Relaxed structures: amorphous Fe57Ta18P15Si10

A learned potential made each cell by melting and quenching, and DFT then relaxed it at 0 K.

A cell of the glass, with its volume free (Fe56P15Si10Ta17), relaxed in r2SCAN:
98
Lattice="10.7844 0 0 0 10.7844 0 0 0 10.7844" pbc="T T T"
Fe 0.523 0.97 0.099
Fe 9.003 1.809 0.098
Ta 9.241 7.578 0.068
Fe 2.928 0.055 0.192
Fe 5.274 0.837 0.256
P 3.499 5.602 0.396
Fe 5.85 4.981 0.837
Fe 6.129 7.902 0.808
Fe 3.322 8.017 0.816
Ta 0.781 9.192 0.76
Fe 10.153 5.053 1.1
Ta 7.362 10.482 1.116
P 4.846 9.608 1.403
Fe 0.203 2.767 1.628
Fe 3.211 1.676 2.017
Fe 5.656 2.483 1.992
Ta 7.908 3.589 2.035
Fe 3.75 4.042 2.063
Fe 1.633 5.203 2.128
Ta 7.767 6.352 2.187
P 1.125 0.445 2.293
Si 9.103 1.356 2.34
Fe 10.593 7.107 2.275
P 8.997 8.744 2.252
Ta 4.532 6.683 2.587
P 1.934 7.783 2.584
Fe 2.991 9.791 2.751
Fe 6.611 8.662 2.975
Ta 5.295 0.295 3.363
Fe 1.679 3.117 3.505
Fe 9.886 3.458 3.632
Fe 8.394 10.382 3.579
Fe 5.895 4.505 3.68
P 9.971 5.882 3.916
Ta 0.207 9.332 3.856
Fe 10.576 1.111 4.043
Fe 4.351 2.677 4.121
P 3.292 4.874 4.124
Fe 8.74 7.768 4.249
Fe 1.478 6.405 4.297
Ta 7.42 1.83 4.382
Si 6.556 6.777 4.413
P 4.723 8.726 4.355
Ta 2.407 0.72 4.559
Fe 8.138 4.734 4.73
Fe 2.423 8.526 5.067
Fe 4.31 6.634 5.236
Fe 0.24 4.565 5.406
Ta 6.889 9.665 5.505
Si 9.302 0.07 5.686
P 0.639 2.249 5.695
Fe 2.666 3.269 5.752
Fe 9.283 2.746 6.057
Si 4.748 4.24 6.125
Ta 4.908 1.195 6.202
Ta 10.607 7.238 6.264
P 8.056 7.387 6.297
Fe 6.532 5.644 6.39
Fe 2.441 5.653 6.428
Fe 0.566 9.812 6.505
Si 7.011 3.323 6.571
Fe 4.604 8.917 6.705
P 2.86 10.256 6.666
Fe 7.653 1.074 7.041
Fe 1.981 1.37 7.185
Fe 8.946 4.896 7.159
Si 4.465 6.486 7.481
Fe 2.456 8.081 7.565
Ta 0.775 3.78 7.791
Fe 6.377 7.805 7.827
Fe 8.996 9.488 7.763
Fe 3.629 3.146 7.939
Si 6.137 10.287 7.944
Ta 10.168 1.255 8.23
P 1.172 6.275 8.226
Fe 8.529 6.855 8.406
Fe 5.777 1.976 8.544
Fe 8.274 2.994 8.599
Fe 3.875 0.491 8.67
Ta 6.016 4.682 8.733
Fe 0.075 8.224 8.88
Fe 1.217 10.396 8.855
Fe 3.068 5.233 8.955
Fe 7.585 0.581 9.435
Si 2.038 1.901 9.406
Fe 10.248 5.528 9.357
Fe 7.385 8.922 9.645
P 2.605 8.847 9.726
Fe 4.672 7.057 9.762
Fe 4.993 9.462 9.878
P 10.352 3.297 10.008
P 6.984 6.563 10.105
Si 9.592 10.171 10.064
Fe 8.277 4.738 10.407
Ta 4.174 3.061 10.492
Si 6.801 2.729 10.569
Fe 1.671 4.056 10.672
Fe 1.274 6.652 10.747

A cell of the glass, with its volume free (Fe58P15Si10Ta19), relaxed in r2SCAN:
102
Lattice="10.9358 0 0 0 10.9358 0 0 0 10.9358" pbc="T T T"
Fe 1.313 8.244 0.143
P 4.245 10.789 0.247
P 8.932 7.724 0.529
Fe 4.747 2.126 0.566
Fe 7.431 1.975 0.739
Fe 2.267 4.893 0.668
P 8.211 10.819 0.656
Fe 4.837 5.533 0.774
Fe 10.213 9.586 0.835
Fe 2.094 2.45 0.857
Fe 9.033 4.145 1.062
Ta 1.632 10.789 1.108
Ta 10.207 1.614 1.178
Fe 10.711 6.4 1.292
Fe 6.078 10.688 1.373
Fe 6.248 3.807 1.585
Fe 3.546 9.026 1.663
Ta 7.516 6.229 1.796
Fe 7.659 9.043 2.051
Si 5.437 7.849 2.217
Fe 3.792 0.704 2.363
Si 0.885 8.518 2.425
Ta 0.683 4.081 2.484
Ta 2.825 6.541 2.499
Si 5.914 1.682 2.713
Ta 3.725 3.525 2.709
Si 8.22 2.889 2.792
Fe 8.168 0.527 2.967
Fe 9.502 7.763 2.965
Fe 10.495 10.521 3.01
Fe 9.342 5.049 3.235
Fe 1.671 1.638 3.313
Fe 5.34 5.729 3.326
Fe 0.502 6.539 3.73
Fe 10.199 2.221 3.797
Ta 2.517 9.97 3.876
Ta 5.881 10.135 3.906
Fe 6.26 3.618 3.96
Fe 6.967 7.711 4.147
P 7.429 5.518 4.264
Si 8.544 9.48 4.285
Fe 2.084 4.48 4.531
Fe 4.328 8.026 4.454
Fe 4.339 1.281 4.626
Fe 0.016 8.764 4.742
P 0.361 0.371 4.89
P 3.664 5.931 4.944
P 10.843 4.619 4.954
Si 6.678 1.697 5.122
Fe 8.893 0.737 5.417
Fe 4.541 3.903 5.419
P 2.76 2.62 5.475
Ta 8.549 3.556 5.473
Ta 9.261 6.506 5.665
Fe 0.477 2.563 5.826
Si 4.226 10.059 5.922
Fe 2.293 0.552 5.952
Ta 5.965 6.063 6.2
Ta 1.374 6.464 6.217
Fe 6.203 8.63 6.302
Fe 1.97 9.066 6.293
Fe 8.545 9.318 6.606
Fe 6.395 0.069 6.749
Fe 3.789 7.533 6.859
P 10.72 8.343 6.933
Fe 2.825 4.264 7.062
Ta 10.89 10.835 7.305
Ta 4.435 1.698 7.396
Fe 7.211 2.381 7.449
Fe 9.884 2.253 7.612
P 5.354 3.984 7.561
P 9.314 4.519 7.636
P 8.404 0.416 7.838
Si 7.879 7.249 7.801
Fe 1.828 1.972 7.855
Fe 10.429 6.438 7.993
P 2.443 10.616 8.055
Fe 7.273 4.962 8.221
Fe 4.758 10.043 8.268
Ta 0.661 4.199 8.441
P 2.676 6.042 8.466
Si 5.446 7.858 8.545
Fe 1.545 8.168 8.545
Fe 7.308 9.347 8.771
Fe 5.048 5.698 9.171
Ta 9.832 8.534 9.339
Ta 6.394 0.638 9.641
Ta 3.36 3.713 9.648
Fe 3.219 1.129 9.709
Ta 8.693 2.958 9.688
Fe 5.834 3.139 9.667
Fe 0.779 10.455 9.742
Fe 9.38 0.228 9.786
Fe 0.574 1.867 9.818
Fe 3.105 9.41 9.915
Fe 0.949 6.181 10.025
Fe 9.322 5.712 10.1
Fe 7.184 7.19 10.078
Fe 3.362 7.057 10.482
Si 7.04 4.885 10.576
Fe 5.503 8.812 10.787
P 0.128 3.92 10.915

A cell of the glass, with its volume free (Fe56P15Si10Ta17), relaxed in r2SCAN:
98
Lattice="10.8043 0 0 0 10.8043 0 0 0 10.8043" pbc="T T T"
Ta 0.382 4.671 0.02
Ta 1.533 10.725 0.013
Si 5.085 6.905 0.148
Si 7.758 10.041 0.066
Fe 9.89 9 0.529
Ta 2.61 2.865 0.593
Fe 2.791 5.876 0.569
Fe 3.158 8.44 0.645
Fe 8.364 1.349 0.833
Fe 0.036 2.017 0.843
Si 0.774 7.348 0.762
Fe 6.762 5.264 1.046
Fe 3.997 0.453 1.072
Ta 7.545 7.68 1.08
Fe 5.878 2.691 1.378
Fe 8.845 3.561 1.409
Fe 5.663 9.296 1.431
Fe 9.525 6.178 1.606
P 10.431 0.032 1.741
Fe 4.607 4.73 1.709
P 6.394 0.483 2.004
Fe 1.388 9.5 2.161
Fe 4.511 7.24 2.333
P 0.701 3.45 2.455
Fe 8.348 10.204 2.463
P 3.913 2.75 2.679
Fe 0.692 5.629 2.747
P 7.061 4.066 2.842
Fe 3.722 9.516 2.945
Ta 1.931 1.188 3.027
Si 2.265 7.547 2.954
Ta 10.209 8.04 3.14
Fe 10.053 1.819 3.278
Fe 7.972 6.228 3.449
Fe 4.809 0.913 3.61
Fe 9.328 4.162 3.645
Ta 3.06 5.147 3.624
Fe 5.659 5.687 3.605
Ta 7.442 1.852 3.772
Ta 6.43 8.53 3.84
Fe 10.534 10.377 3.933
P 10.136 5.976 4.685
P 8.581 9.349 4.667
Fe 3.421 3.004 4.788
Ta 1.929 9.497 4.945
Fe 1.322 6.843 4.958
P 4.586 9.825 5.002
Fe 7.08 4.247 5.135
Ta 0.867 3.762 5.225
Ta 3.999 7.404 5.228
P 5.533 2.437 5.326
P 9.336 2.582 5.334
P 6.381 6.529 5.483
Fe 0.407 0.936 5.619
Fe 8.512 7.259 5.574
Fe 8.689 0.482 5.713
Fe 4.754 4.791 5.802
Fe 6.194 0.374 5.855
Ta 3.388 0.97 6.131
Fe 10.435 8.86 6.077
Fe 9.238 4.632 6.314
Si 2.449 5.651 6.657
Fe 7.436 2.62 6.981
Fe 3.112 3.477 7.04
Fe 0.062 6.362 6.994
Fe 1.999 7.997 7.1
Fe 4.183 9.475 7.221
P 1.431 2.101 7.269
Fe 6.929 5.228 7.38
Fe 6.432 7.709 7.353
Fe 9.878 2.176 7.559
P 6.616 9.934 7.605
Si 9.775 10.556 7.607
Fe 1.471 10.624 7.725
Si 8.725 6.942 7.815
Si 5.155 3.847 8.017
Fe 5.512 1.226 8.078
Fe 0.646 4.224 8.084
Ta 4.242 6.762 8.41
Fe 9.109 4.687 8.582
Fe 7.811 0.722 8.826
Ta 0.153 8.67 8.875
Fe 8.239 8.853 8.998
Si 2.789 9.007 9.103
Fe 3.442 0.639 9.229
Fe 2.813 4.465 9.205
Fe 1.559 6.517 9.169
Fe 1.076 2.121 9.45
Fe 6.946 6.431 9.489
Ta 5.414 9.231 9.65
Ta 7.06 3.245 9.734
Si 9.57 2.659 9.846
Fe 9.959 0.25 9.889
Fe 9.721 6.888 9.944
P 4.659 2.377 10.093
Fe 4.912 4.664 10.21
Fe 6.033 0.746 10.581
P 8.57 5.165 10.651

A cell of the glass, with its volume free (Fe58P15Si10Ta19), relaxed in r2SCAN:
102
Lattice="10.946 0 0 0 10.946 0 0 0 10.946" pbc="T T T"
Fe 2.111 10.129 0.198
P 4.915 0.755 0.483
Fe 4.899 3.058 0.603
Fe 0.491 3.266 0.766
Fe 3.318 7.005 0.863
Fe 6.729 10.27 0.896
Fe 10.848 0.296 0.995
Ta 7.809 6.344 1.025
Si 9.382 8.831 0.994
Fe 2.878 1.563 1.224
Ta 8.764 3.087 1.161
Fe 10.397 5.457 1.199
Fe 0.732 8.173 1.3
Fe 6.678 1.558 1.608
Fe 5.276 5.498 1.56
Fe 5.408 7.984 1.72
Ta 2.912 4.239 2.023
P 1.38 6.214 2.165
Si 2.926 8.948 2.168
Fe 4.724 10.476 2.342
Fe 7.619 8.733 2.406
Fe 6.768 3.971 2.513
Ta 8.921 0.037 2.742
Si 10.644 2.058 2.742
P 0.297 9.747 2.867
P 8.85 5.1 2.966
P 2.919 0.559 3.21
Fe 1.836 2.431 3.295
Ta 9.776 7.462 3.311
Ta 4.739 2.235 3.455
P 7.275 2.006 3.65
Ta 0.339 4.584 3.703
P 4.717 4.901 3.659
Fe 1.386 7.819 3.734
Ta 6.807 6.507 3.837
P 5.879 8.878 3.836
Fe 9.006 3.151 3.934
Fe 6.593 10.913 3.916
Fe 3.98 7.797 3.985
Fe 2.094 9.923 4.334
Fe 2.514 5.949 4.458
Fe 7.908 8.983 4.93
Fe 6.739 4.068 5.029
Fe 8.637 0.534 5.304
Si 1.743 1.126 5.324
Fe 10.903 2.594 5.293
Ta 2.94 3.575 5.27
Ta 10.664 9.722 5.301
Ta 4.311 10.628 5.266
Fe 9.122 5.175 5.435
Fe 5.013 5.689 5.747
Fe 0.361 6.957 5.662
Fe 6.289 1.78 5.774
P 9.212 7.498 5.891
P 8.633 2.735 6.033
Fe 5.608 8.278 6.105
Ta 2.61 8.257 6.279
Si 6.816 10.408 6.473
Ta 0.823 4.744 6.583
Fe 7.187 6.455 6.605
Fe 3.807 1.667 6.722
P 5.06 3.569 6.714
Fe 10.485 0.848 6.928
P 3.085 5.933 6.859
Fe 2.082 10.642 7.001
Fe 8.06 1.217 7.672
Fe 9.937 3.301 7.678
Fe 9.616 5.932 7.722
Fe 8.194 8.487 7.702
Fe 10.863 8.724 7.663
Ta 7.338 3.963 7.821
Fe 4.556 9.863 7.769
Ta 1.602 2.38 7.903
Si 5.706 1.196 7.973
Fe 5.189 5.598 8.261
Fe 1.153 6.771 8.264
P 5.945 8.003 8.513
Si 9.317 10.425 8.526
Fe 2.642 4.766 8.637
Fe 2.32 9.283 8.809
Fe 0.679 0.114 8.94
Fe 4.695 3.265 9.014
Fe 6.903 10.282 8.953
Fe 7.543 6.309 9.105
Fe 3.51 7.151 9.109
Si 0.291 4.465 9.268
Ta 3.515 0.836 9.381
Fe 9.996 1.962 9.654
Fe 8.959 4.364 9.912
Ta 7.025 1.947 10.055
Ta 9.981 6.864 10.051
Fe 10.671 9.276 10.073
P 1.581 7.875 10.257
Fe 2.558 3.285 10.405
Fe 7.501 8.471 10.419
P 1.303 1.45 10.535
Si 6.585 4.492 10.49
Si 4.004 5.107 10.525
Fe 5.583 6.832 10.487
Ta 4.631 9.3 10.476
Fe 8.694 0.097 10.78
Fe 1.589 5.664 10.796
